Relaxed crystal structures

CdBe2Se3 (Cmc21), relaxed in r2SCAN:
{"group": "Cmc2_1", "cell": {"a": 11.596, "b": 6.701, "c": 6.294}, "sites": [["Cd", "4a", 0, 0.1766, 0.5], ["Be", "8b", 0.1725, 0.341, 1.0045], ["Se", "8b", 0.1897, 0.3534, 0.3627], ["Se", "4a", 0, 0.2116, 0.9187]]}

HgBe2Se3 (Fdd2), no spin, relaxed in r2SCAN:
{"group": "Fdd2", "cell": {"a": 7.827, "b": 23.406, "c": 10.8}, "sites": [["Hg", "16b", 0.0083, 0.1723, 0], ["Be", "8a", 0, 0, -0.0001], ["Be", "8a", 0, 0, 0.4984], ["Be", "16b", 0.0017, 0.1649, 0.4973], ["Se", "16b", 0.0032, 0.2642, 0.1398], ["Se", "16b", 0.028, 0.4248, 0.6217], ["Se", "16b", 0.0308, 0.082, 0.609]]}

HgBe2Se3 (Cmc21), no spin, relaxed in r2SCAN:
{"group": "Cmc2_1", "cell": {"a": 11.578, "b": 6.696, "c": 6.337}, "sites": [["Hg", "4a", 0, 0.1793, 0.5], ["Be", "8b", 0.1729, 0.341, 0.9985], ["Se", "8b", 0.1907, 0.3546, 0.3548], ["Se", "4a", 0, 0.2124, 0.9172]]}
